Relaxed structures from a DFT study of a Ge dangling bond (backed by three Ge) near the interface of GeO2 on Ge(001)

They can include metastable forms and reference structures, such as a clean host or a free molecule. Learned potentials proposed many of the starting structures, and made any amorphous part.

A reaction's end (Ge124H8O64), relaxed in r2SCAN:
196
Lattice="11.3532 0 0 0 11.3532 0 0.4811 -0.3806 28.5721" pbc="T T T"
O 4.999 4.828 0.11
H 4.335 9.286 0.053
O 5.779 0.581 0.573
O 3.152 2.829 0.82
O 8.57 8.23 0.787
H 11.136 5.43 1.016
Ge 7.202 1.368 1.31
Ge 2.023 7.433 1.289
Ge 9.754 9.473 1.311
Ge 1.962 1.65 1.438
Ge 4.273 4.027 1.513
Ge 10.174 4.361 1.53
Ge 3.855 9.168 1.48
Ge 7.446 7.112 1.658
Ge 8.595 11.19 2.646
Ge 2.938 5.634 2.748
Ge 0.188 8.398 2.655
Ge 3.046 11.179 2.7
Ge 0.174 2.752 2.753
Ge 5.91 2.79 2.829
Ge 5.727 8.357 2.852
Ge 8.737 5.598 3.025
Ge 10.064 1.264 4.083
Ge 1.517 9.882 4.145
Ge 4.483 1.256 4.154
Ge 1.546 4.198 4.191
Ge 7.18 9.861 4.168
Ge 7.254 4.172 4.313
Ge 4.391 6.91 4.274
Ge 10.212 7.049 4.265
Ge 3.017 2.727 5.529
Ge 8.704 2.693 5.594
Ge 2.956 8.425 5.575
Ge 8.672 8.461 5.566
Ge 0.108 11.259 5.585
Ge 5.809 5.549 5.709
Ge 0.197 5.586 5.681
Ge 5.848 11.258 5.654
Ge 1.565 1.336 6.964
Ge 7.283 1.314 7.05
Ge 10.098 4.142 7.025
Ge 7.268 7.031 7.008
Ge 4.395 9.824 7.011
Ge 10.062 9.851 7.039
Ge 4.393 4.103 7.061
Ge 1.603 7.007 7.069
Ge 2.976 -0.087 8.391
Ge 0.176 2.737 8.433
Ge 8.667 5.585 8.406
Ge 5.837 8.426 8.436
Ge 11.494 8.415 8.44
Ge 8.673 -0.093 8.486
Ge 5.848 2.715 8.456
Ge 3.008 5.567 8.476
Ge 4.399 1.299 9.84
Ge 7.262 4.18 9.833
Ge 1.584 9.839 9.822
Ge 10.118 1.329 9.874
Ge 1.575 4.143 9.885
Ge 4.448 6.992 9.87
Ge 10.068 6.987 9.854
Ge 7.231 9.845 9.89
Ge 8.694 2.791 11.247
Ge 3.019 8.444 11.245
Ge 0.19 -0.118 11.258
Ge 5.775 -0.105 11.293
Ge 3.024 2.72 11.287
Ge 5.85 5.557 11.282
Ge 11.49 5.574 11.267
Ge 8.655 8.41 11.286
Ge 7.195 1.408 12.598
Ge 1.586 7.017 12.617
Ge 1.633 1.252 12.692
Ge 4.422 4.162 12.719
Ge 10.101 4.17 12.728
Ge 7.227 6.989 12.71
Ge 10.123 9.825 12.668
Ge 4.374 9.835 12.767
Ge 8.636 -0.021 13.902
Ge 0.244 2.699 14.043
Ge 2.967 5.61 14.056
Ge 8.685 5.636 14.132
Ge 5.768 8.367 14.15
Ge 11.583 8.404 14.093
Ge 5.831 2.746 14.16
Ge 2.972 -0.128 14.268
Ge 7.315 9.847 15.324
Ge 10.12 1.281 15.359
Ge 1.642 4.123 15.46
Ge 10.196 6.986 15.527
Ge 7.28 4.223 15.554
Ge 4.25 7.004 15.619
Ge 4.492 1.238 15.661
Ge 1.536 9.756 15.73
H 7.613 1.129 15.978
H 7.091 1.635 16.166
Ge 9.171 8.936 16.573
Ge 10.883 10.776 16.729
Ge 9.043 2.988 16.751
Ge 11.407 5.319 16.848
Ge 3.32 3.02 16.905
Ge 5.627 5.458 16.893
Ge 5.904 10.971 16.966
Ge 2.864 8.314 17.301
O 10.165 4.176 17.375
O 4.504 4.215 17.504
H 0.696 5.718 18.15
H 7.438 0.955 18.221
O 6.313 6.433 18.215
O 8.398 8.729 18.165
O 8.534 2.229 18.294
O 10.787 0.161 18.356
O 6.689 0.344 18.373
O 2.486 2.469 18.37
Ge 4.57 9.599 18.441
O 2.051 7.35 18.63
O 3.834 10.989 19.26
O 10.632 7.413 19.413
O 6.747 3.907 19.541
O 1.054 9.674 19.639
Ge 9.162 8.356 19.685
O 5.391 8.673 19.717
Ge 8.254 3.038 19.821
Ge 6.303 7.187 19.799
Ge 0.914 7.944 19.837
Ge 11.052 10.755 19.901
Ge 2.602 2.94 20.048
O 9.621 4.028 20.22
O 3.842 4.149 20.257
O 1.116 3.738 20.474
O 7.905 7.466 20.485
O 9.681 9.824 20.499
Ge 5.499 4.359 20.711
Ge 3.948 0.177 20.903
O 11.528 0.668 20.966
O 5.637 6.077 20.993
O 2.888 1.55 21.058
O 8.027 1.853 21.082
Ge 10.961 3.873 21.33
O 5.582 0.581 21.369
O 1.235 7.572 21.514
O 3.453 10.206 21.921
Ge 6.574 1.827 22.061
O 5.865 3.431 22.146
O 10.905 5.384 22.154
Ge 11.234 1.047 22.645
O 10.662 2.691 22.572
O 5.665 8.394 22.591
Ge 0.421 6.715 22.82
O 10.055 -0.065 23.232
Ge 4.402 9.485 23.189
O 3.377 2.839 23.595
O 10.434 7.553 23.626
O 1.28 0.953 23.689
O 7.024 1.46 23.693
O 7.695 6.413 23.724
Ge 6.105 7.166 23.79
O 1.694 6.245 23.93
H 3.908 3.533 24.004
O 4.666 6.126 23.989
O 3.215 8.615 24.131
O 5.016 10.805 24.163
Ge 6.566 0.068 24.633
Ge 2.084 2.223 24.585
Ge 9.228 6.723 24.623
Ge 3.184 6.929 24.578
O 7.924 10.314 24.637
Ge 9.523 -0.31 24.888
O 0.959 3.526 24.867
O 10.031 5.246 25.124
O 6.02 8.232 25.192
O 10.486 9.762 25.559
H 9.505 0.956 25.72
O 2.792 1.518 26.019
Ge 11.233 4.303 25.98
O 8.731 7.629 26.051
O 6.424 0.675 26.273
O 3.093 6.705 26.312
Ge 7.088 8.02 26.544
O 1.705 10.174 26.484
O 10.376 3.001 26.795
O 11.801 7.717 26.924
Ge 11.528 9.437 26.893
Ge 2.65 0.15 27.078
O 0.866 5.089 27.206
O 6.382 6.615 27.3
Ge 1.731 6.618 27.438
O 6.906 9.464 27.514
O 4.195 10.78 27.467
Ge 5.936 10.948 27.546
O 8.111 4.353 27.651
Ge 9.349 3.227 28.211
Ge 6.944 5.411 28.444
O 10.806 9.919 28.418
O 1.769 0.652 28.505
O 8.6 1.653 28.516

A reaction's end (Ge124H8O64), relaxed in r2SCAN:
196
Lattice="11.3532 0 0 0 11.3532 0 0.4811 -0.3806 28.5721" pbc="T T T"
O 4.999 4.829 0.107
H 4.348 9.277 0.057
O 5.788 0.547 0.602
O 3.16 2.818 0.821
O 8.577 8.223 0.782
H 11.144 5.414 1.011
Ge 7.212 1.36 1.316
Ge 2.029 7.43 1.279
Ge 9.761 9.467 1.305
Ge 1.969 1.644 1.449
Ge 4.278 4.022 1.511
Ge 10.18 4.348 1.527
Ge 3.861 9.162 1.484
Ge 7.45 7.107 1.653
Ge 8.606 11.182 2.648
Ge 2.941 5.628 2.744
Ge 0.194 8.39 2.651
Ge 3.054 11.171 2.707
Ge 0.178 2.744 2.76
Ge 5.915 2.784 2.828
Ge 5.734 8.349 2.854
Ge 8.741 5.589 3.02
Ge 10.071 1.254 4.09
Ge 1.522 9.87 4.147
Ge 4.491 1.249 4.156
Ge 1.551 4.192 4.194
Ge 7.188 9.853 4.169
Ge 7.261 4.162 4.314
Ge 4.396 6.9 4.274
Ge 10.217 7.038 4.261
Ge 3.022 2.717 5.531
Ge 8.708 2.681 5.6
Ge 2.961 8.414 5.578
Ge 8.678 8.45 5.565
Ge 0.114 11.246 5.589
Ge 5.814 5.537 5.71
Ge 0.2 5.577 5.684
Ge 5.855 11.248 5.657
Ge 1.571 1.324 6.965
Ge 10.103 4.13 7.03
Ge 7.274 7.019 7.007
Ge 4.402 9.814 7.015
Ge 10.068 9.837 7.042
Ge 7.285 1.301 7.058
Ge 4.397 4.093 7.064
Ge 1.607 6.997 7.073
Ge 2.979 -0.099 8.395
Ge 0.183 2.724 8.437
Ge 8.671 5.574 8.41
Ge 0.145 8.402 8.447
Ge 5.843 8.41 8.437
Ge 8.678 -0.11 8.49
Ge 5.848 2.704 8.463
Ge 3.01 5.555 8.48
Ge 4.393 1.292 9.849
Ge 7.264 4.169 9.838
Ge 1.59 9.828 9.829
Ge 10.125 1.311 9.875
Ge 1.579 4.131 9.891
Ge 4.454 6.978 9.874
Ge 10.076 6.971 9.862
Ge 7.239 9.821 9.893
Ge 8.705 2.78 11.24
Ge 0.194 -0.133 11.268
Ge 5.777 -0.123 11.281
Ge 3.017 2.714 11.306
Ge 5.849 5.542 11.293
Ge 11.497 5.557 11.281
Ge 3.025 8.428 11.25
Ge 8.662 8.383 11.297
Ge 7.203 1.389 12.57
Ge 1.602 6.996 12.63
Ge 1.616 1.251 12.71
Ge 10.103 4.149 12.739
Ge 4.424 4.15 12.742
Ge 7.236 6.959 12.725
Ge 10.13 9.802 12.676
Ge 4.384 9.824 12.763
Ge 8.627 -0.04 13.881
Ge 5.853 2.714 14.144
Ge 11.567 2.679 14.085
Ge 2.975 5.605 14.099
Ge 0.238 8.371 14.106
Ge 5.785 8.359 14.145
Ge 8.678 5.584 14.157
Ge 2.979 -0.127 14.253
Ge 7.324 9.847 15.303
Ge 10.061 1.238 15.374
Ge 1.628 4.112 15.495
Ge 10.194 6.943 15.539
Ge 4.508 1.244 15.628
Ge 7.259 4.155 15.577
Ge 4.281 7.032 15.638
Ge 1.56 9.758 15.706
Ge 9.193 8.924 16.54
Ge 10.903 10.753 16.708
Ge 8.947 2.866 16.801
Ge 6.034 -0.221 16.877
Ge 3.344 3.024 16.906
Ge 11.351 5.253 16.895
Ge 5.647 5.459 16.896
O 10.107 4.071 17.338
Ge 2.963 8.43 17.29
O 4.495 4.243 17.521
H 6.911 0.72 17.689
O 8.436 8.757 18.136
H 0.576 5.629 18.237
O 6.431 6.374 18.213
O 10.836 0.134 18.345
O 8.482 2.138 18.367
O 2.549 2.454 18.39
Ge 4.73 9.748 18.415
O 2.094 7.405 18.539
O 4.018 -0.235 19.297
O 10.675 7.512 19.336
O 6.692 3.855 19.566
O 5.322 8.607 19.644
O 1.204 9.713 19.646
Ge 9.192 8.445 19.672
H 7.902 -0.099 19.796
Ge 8.222 3.026 19.842
Ge 6.363 7.213 19.753
Ge 0.971 7.976 19.774
O 7.261 10.535 19.837
Ge 11.184 10.769 19.891
Ge 2.607 2.99 20.048
O 9.583 4.033 20.226
O 3.822 4.218 20.306
O 1.09 3.759 20.41
O 7.952 7.516 20.462
O 9.841 9.834 20.535
H 6.75 10.756 20.627
Ge 5.49 4.42 20.73
Ge 3.944 0.248 20.957
O 11.601 0.703 20.957
O 5.695 6.13 20.978
O 2.892 1.62 21.092
O 7.988 1.881 21.153
Ge 10.954 3.893 21.303
O 5.566 0.666 21.502
O 1.264 7.564 21.452
O 3.455 10.261 21.948
O 10.905 5.407 22.122
Ge 6.556 1.944 22.171
O 5.859 3.544 22.205
Ge 11.28 1.072 22.635
O 10.692 2.711 22.553
O 5.674 8.468 22.587
Ge 0.439 6.737 22.769
O 10.089 -0.033 23.217
Ge 4.404 9.532 23.219
O 3.414 2.859 23.637
O 10.46 7.572 23.598
O 1.314 0.979 23.695
O 7.712 6.455 23.681
O 6.994 1.566 23.797
Ge 6.121 7.209 23.756
O 4.679 6.169 23.943
O 1.715 6.266 23.876
H 3.916 3.58 24.037
O 3.219 8.646 24.142
O 5.019 10.847 24.202
Ge 2.103 2.248 24.608
Ge 9.246 6.744 24.59
Ge 3.192 6.947 24.55
O 7.93 10.379 24.6
Ge 6.566 0.12 24.678
Ge 9.539 -0.272 24.869
O 0.969 3.547 24.866
O 10.031 5.257 25.094
O 6.036 8.248 25.178
O 10.471 9.785 25.553
H 9.53 0.995 25.699
O 2.796 1.542 26.048
Ge 11.225 4.319 25.97
O 8.743 7.64 26.023
O 6.439 0.68 26.329
O 3.095 6.687 26.279
Ge 7.1 8.012 26.53
O 1.695 10.209 26.46
O 10.372 3.011 26.781
O 0.469 7.735 26.88
Ge 11.529 9.452 26.875
Ge 2.654 0.159 27.087
O 0.849 5.11 27.199
O 6.397 6.6 27.273
Ge 1.737 6.628 27.416
O 6.915 9.451 27.51
O 4.195 10.771 27.468
Ge 5.936 10.927 27.573
O 8.113 4.344 27.652
Ge 9.353 3.218 28.207
Ge 6.946 5.408 28.437
O 10.813 9.911 28.41
O 1.773 0.639 28.52
O 8.6 1.644 28.512

A reaction's end (Ge124H8O64), relaxed in r2SCAN:
196
Lattice="11.3532 0 0 0 11.3532 0 0.4811 -0.3806 28.5721" pbc="T T T"
O 5 4.829 0.104
H 4.333 9.288 0.053
O 5.774 0.597 0.559
O 3.152 2.831 0.815
O 8.568 8.232 0.785
H 11.134 5.434 1.011
Ge 7.2 1.373 1.305
Ge 2.022 7.437 1.295
Ge 9.751 9.475 1.311
Ge 1.963 1.652 1.435
Ge 4.273 4.03 1.508
Ge 10.174 4.365 1.529
Ge 3.854 9.171 1.481
Ge 7.444 7.113 1.656
Ge 8.591 11.192 2.644
Ge 0.174 2.754 2.749
Ge 2.94 5.635 2.747
Ge 0.186 8.402 2.656
Ge 3.046 11.182 2.7
Ge 5.909 2.792 2.826
Ge 5.726 8.358 2.852
Ge 8.736 5.601 3.024
Ge 10.063 1.267 4.08
Ge 1.516 9.884 4.145
Ge 4.484 1.259 4.152
Ge 1.547 4.199 4.189
Ge 7.179 9.862 4.166
Ge 7.254 4.173 4.312
Ge 4.391 6.911 4.273
Ge 10.211 7.051 4.264
Ge 3.017 2.728 5.527
Ge 8.706 2.695 5.594
Ge 2.955 8.426 5.574
Ge 8.672 8.463 5.564
Ge 0.107 11.262 5.584
Ge 0.198 5.588 5.677
Ge 5.81 5.551 5.708
Ge 5.848 11.259 5.654
Ge 1.566 1.337 6.962
Ge 7.285 1.315 7.047
Ge 10.101 4.146 7.024
Ge 7.269 7.032 7.006
Ge 4.394 9.825 7.011
Ge 10.062 9.853 7.038
Ge 4.393 4.104 7.06
Ge 1.603 7.007 7.067
Ge 2.975 -0.086 8.39
Ge 0.18 2.74 8.431
Ge 8.669 5.589 8.405
Ge 5.839 8.426 8.434
Ge 11.494 8.416 8.438
Ge 8.674 -0.091 8.485
Ge 5.849 2.715 8.453
Ge 3.008 5.567 8.474
Ge 4.401 1.298 9.838
Ge 7.266 4.18 9.829
Ge 1.582 9.839 9.821
Ge 10.121 1.333 9.87
Ge 1.58 4.142 9.887
Ge 4.45 6.991 9.867
Ge 10.068 6.992 9.855
Ge 7.231 9.846 9.887
Ge 8.696 2.791 11.244
Ge 3.023 8.445 11.24
Ge 0.189 -0.114 11.255
Ge 5.775 -0.106 11.292
Ge 3.032 2.718 11.29
Ge 5.852 5.554 11.277
Ge 11.49 5.573 11.264
Ge 8.654 8.417 11.288
Ge 7.197 1.407 12.593
Ge 1.591 7.017 12.607
Ge 1.64 1.246 12.69
Ge 4.441 4.151 12.725
Ge 10.101 4.169 12.725
Ge 7.224 6.989 12.702
Ge 10.111 9.848 12.672
Ge 4.375 9.834 12.767
Ge 8.625 -0.002 13.925
Ge 0.242 2.688 14.033
Ge 2.975 5.603 14.041
Ge 8.675 5.633 14.123
Ge 5.77 8.366 14.148
Ge 11.585 8.417 14.065
Ge 5.854 2.735 14.178
Ge 2.981 -0.128 14.277
Ge 7.309 9.848 15.334
Ge 10.109 1.306 15.372
Ge 1.648 4.115 15.434
Ge 10.197 7.003 15.482
Ge 7.3 4.214 15.569
Ge 4.251 6.991 15.613
Ge 4.507 1.232 15.677
Ge 1.52 9.755 15.723
H 7.343 1.392 16.038
Ge 9.172 8.933 16.567
Ge 10.871 10.785 16.721
H 7.383 1.378 16.787
Ge 9.081 3.026 16.776
Ge 11.433 5.359 16.792
Ge 3.318 3.021 16.898
Ge 5.628 5.445 16.887
Ge 5.863 10.907 16.965
Ge 2.816 8.267 17.292
O 10.195 4.243 17.369
O 4.485 4.226 17.513
H 0.752 5.809 18.062
O 6.316 6.419 18.21
O 8.411 8.649 18.151
O 10.834 0.161 18.349
O 6.834 0.255 18.298
O 8.653 2.275 18.316
O 2.488 2.452 18.361
Ge 4.515 9.539 18.418
O 2.061 7.335 18.68
H 6.378 0.275 19.152
O 3.862 10.987 19.227
O 6.701 3.85 19.519
O 10.64 7.382 19.469
Ge 9.163 8.325 19.686
O 5.388 8.666 19.7
O 1.049 9.663 19.671
Ge 8.25 3.042 19.807
Ge 6.297 7.173 19.791
Ge 0.917 7.933 19.878
Ge 11.04 10.747 19.894
Ge 2.56 2.931 20.037
O 3.799 4.136 20.28
O 9.54 4.102 20.304
O 1.054 3.707 20.428
O 7.889 7.465 20.494
O 9.657 9.821 20.467
Ge 5.471 4.34 20.691
Ge 3.915 0.175 20.875
O 11.503 0.66 20.965
O 2.839 1.528 21.042
O 5.62 6.057 20.972
O 8.025 1.843 21.063
O 5.586 0.646 21.174
Ge 10.93 3.881 21.336
O 1.258 7.575 21.554
O 3.469 10.193 21.892
Ge 6.566 1.829 22.026
O 5.847 3.424 22.136
O 10.945 5.372 22.193
Ge 11.214 1.044 22.64
O 10.648 2.688 22.574
O 5.67 8.371 22.582
Ge 0.438 6.715 22.852
O 10.035 -0.069 23.232
Ge 4.406 9.464 23.167
O 3.365 2.805 23.574
O 10.442 7.553 23.642
O 1.257 0.939 23.69
O 7 1.435 23.651
O 7.703 6.409 23.738
Ge 6.114 7.161 23.8
H 3.903 3.499 23.973
O 4.674 6.126 24.01
O 1.702 6.247 23.973
O 3.22 8.614 24.123
O 5.023 10.815 24.091
Ge 6.564 0.054 24.617
Ge 2.073 2.207 24.577
Ge 9.237 6.722 24.637
Ge 3.196 6.934 24.601
O 7.923 10.306 24.64
Ge 9.522 -0.315 24.891
O 0.963 3.52 24.864
O 10.036 5.247 25.142
O 6.028 8.246 25.188
O 10.491 9.761 25.556
H 9.498 0.95 25.725
O 2.787 1.502 26.008
Ge 11.246 4.301 25.984
O 8.735 7.635 26.058
O 6.407 0.671 26.25
O 3.109 6.737 26.337
Ge 7.091 8.026 26.546
O 1.708 10.158 26.491
O 10.386 3.002 26.8
O 11.795 7.709 26.932
Ge 11.525 9.43 26.896
Ge 2.648 0.141 27.076
O 0.892 5.083 27.201
O 6.383 6.617 27.292
Ge 1.735 6.622 27.449
O 6.91 9.472 27.514
O 4.196 10.771 27.451
Ge 5.934 10.951 27.538
O 8.112 4.355 27.646
Ge 9.351 3.23 28.21
Ge 6.944 5.413 28.44
O 10.799 9.92 28.416
O 1.772 0.648 28.502
O 8.6 1.656 28.511

A reaction's end (Ge124H8O64), relaxed in r2SCAN:
196
Lattice="11.3532 0 0 0 11.3532 0 0.4811 -0.3806 28.5721" pbc="T T T"
O 4.997 4.828 0.106
H 4.348 9.274 0.057
O 5.786 0.544 0.605
O 3.159 2.816 0.82
O 8.576 8.221 0.781
H 11.142 5.412 1.01
Ge 7.211 1.358 1.316
Ge 2.027 7.429 1.279
Ge 9.76 9.466 1.305
Ge 1.967 1.642 1.448
Ge 4.276 4.021 1.51
Ge 10.178 4.347 1.527
Ge 3.86 9.16 1.484
Ge 7.449 7.105 1.652
Ge 8.604 11.18 2.648
Ge 2.94 5.626 2.743
Ge 0.192 8.389 2.651
Ge 3.052 11.17 2.706
Ge 0.177 2.742 2.759
Ge 5.914 2.782 2.827
Ge 5.733 8.347 2.854
Ge 8.739 5.587 3.02
Ge 10.069 1.252 4.089
Ge 1.521 9.869 4.146
Ge 4.489 1.248 4.155
Ge 1.55 4.19 4.193
Ge 7.186 9.851 4.168
Ge 7.259 4.16 4.313
Ge 4.394 6.898 4.273
Ge 10.215 7.037 4.26
Ge 3.02 2.716 5.53
Ge 8.706 2.68 5.6
Ge 2.959 8.412 5.577
Ge 8.677 8.448 5.564
Ge 0.112 11.245 5.589
Ge 5.812 5.536 5.709
Ge 0.198 5.575 5.683
Ge 5.852 11.247 5.655
Ge 1.57 1.323 6.965
Ge 10.101 4.128 7.029
Ge 7.272 7.017 7.007
Ge 4.4 9.813 7.013
Ge 10.066 9.835 7.041
Ge 7.283 1.299 7.056
Ge 4.395 4.091 7.064
Ge 1.605 6.995 7.072
Ge 2.977 -0.1 8.394
Ge 0.181 2.722 8.436
Ge 8.669 5.572 8.409
Ge 0.143 8.4 8.446
Ge 5.841 8.409 8.436
Ge 8.675 -0.112 8.489
Ge 5.845 2.702 8.462
Ge 3.008 5.553 8.479
Ge 4.39 1.29 9.849
Ge 7.261 4.167 9.836
Ge 1.588 9.826 9.827
Ge 10.122 1.309 9.873
Ge 1.577 4.13 9.89
Ge 4.451 6.977 9.872
Ge 10.074 6.969 9.861
Ge 7.237 9.819 9.893
Ge 8.702 2.778 11.239
Ge 3.021 8.426 11.248
Ge 0.19 -0.135 11.264
Ge 5.774 -0.125 11.281
Ge 3.014 2.713 11.306
Ge 5.846 5.541 11.29
Ge 11.495 5.555 11.281
Ge 8.659 8.381 11.297
Ge 7.201 1.388 12.569
Ge 1.599 6.995 12.63
Ge 1.609 1.25 12.706
Ge 10.099 4.147 12.738
Ge 4.422 4.151 12.74
Ge 7.233 6.956 12.724
Ge 10.129 9.801 12.675
Ge 4.38 9.822 12.761
Ge 8.626 -0.041 13.879
Ge 5.85 2.714 14.141
Ge 11.563 2.677 14.086
Ge 2.973 5.605 14.099
Ge 5.781 8.356 14.142
Ge 11.589 8.37 14.107
Ge 2.969 -0.131 14.246
Ge 8.673 5.579 14.157
Ge 7.321 9.845 15.298
Ge 10.057 1.236 15.377
Ge 1.624 4.112 15.493
Ge 10.189 6.941 15.538
Ge 4.494 1.246 15.613
Ge 7.257 4.151 15.58
Ge 4.278 7.033 15.638
Ge 1.559 9.756 15.709
Ge 9.188 8.921 16.538
Ge 10.899 10.748 16.708
Ge 8.944 2.861 16.809
Ge 6.025 -0.212 16.855
Ge 3.34 3.024 16.903
Ge 11.347 5.251 16.893
Ge 5.645 5.458 16.895
O 10.106 4.068 17.34
Ge 2.971 8.437 17.295
O 4.495 4.239 17.518
H 6.899 0.756 17.638
O 8.441 8.756 18.14
H 0.577 5.631 18.233
O 6.43 6.374 18.211
O 10.811 0.123 18.348
O 8.482 2.137 18.381
O 2.548 2.452 18.389
Ge 4.745 9.759 18.414
O 2.103 7.412 18.544
O 4.027 -0.227 19.294
O 10.685 7.502 19.338
H 7.906 -0.088 19.559
O 6.694 3.859 19.572
O 5.325 8.611 19.64
O 1.195 9.717 19.646
Ge 9.2 8.431 19.672
Ge 6.362 7.216 19.75
Ge 0.978 7.98 19.778
O 7.239 10.598 19.755
Ge 8.226 3.033 19.853
Ge 11.17 10.766 19.896
Ge 2.609 2.989 20.046
O 9.59 4.042 20.223
O 3.823 4.217 20.302
O 1.093 3.761 20.408
O 7.952 7.513 20.461
O 9.83 9.824 20.54
H 6.791 10.957 20.535
Ge 5.489 4.425 20.732
Ge 3.957 0.255 20.955
O 11.59 0.705 20.955
O 5.689 6.136 20.975
O 2.893 1.619 21.091
O 7.999 1.908 21.18
Ge 10.959 3.898 21.302
O 5.582 0.69 21.483
O 1.269 7.573 21.457
O 3.471 10.265 21.943
O 10.911 5.413 22.12
Ge 6.558 1.964 22.183
O 5.854 3.56 22.215
Ge 11.279 1.077 22.634
O 10.699 2.718 22.554
O 5.681 8.463 22.587
Ge 0.443 6.741 22.772
O 10.088 -0.027 23.219
Ge 4.415 9.532 23.215
O 3.418 2.858 23.637
O 10.464 7.573 23.603
O 1.316 0.98 23.69
O 7.716 6.454 23.685
O 6.985 1.58 23.81
Ge 6.125 7.208 23.759
O 4.683 6.17 23.948
O 1.719 6.268 23.878
H 3.917 3.581 24.036
O 3.225 8.649 24.138
O 5.024 10.851 24.194
Ge 2.105 2.246 24.606
Ge 9.25 6.744 24.593
Ge 3.196 6.952 24.552
O 7.931 10.386 24.601
Ge 6.567 0.125 24.681
Ge 9.541 -0.267 24.871
O 0.973 3.546 24.869
O 10.035 5.257 25.095
O 6.042 8.251 25.179
O 10.471 9.787 25.553
H 9.535 0.998 25.703
O 2.799 1.537 26.045
Ge 11.229 4.318 25.971
O 8.747 7.639 26.027
O 6.437 0.679 26.334
O 3.096 6.695 26.281
Ge 7.102 8.011 26.533
O 1.695 10.205 26.461
O 10.374 3.011 26.783
O 0.465 7.734 26.881
Ge 11.527 9.451 26.876
Ge 2.654 0.155 27.086
O 0.854 5.109 27.2
O 6.398 6.598 27.27
Ge 1.737 6.63 27.416
O 6.916 9.449 27.514
O 4.194 10.766 27.469
Ge 5.935 10.923 27.577
O 8.112 4.341 27.651
Ge 9.352 3.216 28.208
Ge 6.945 5.405 28.436
O 10.812 9.91 28.41
O 1.772 0.638 28.517
O 8.6 1.641 28.512
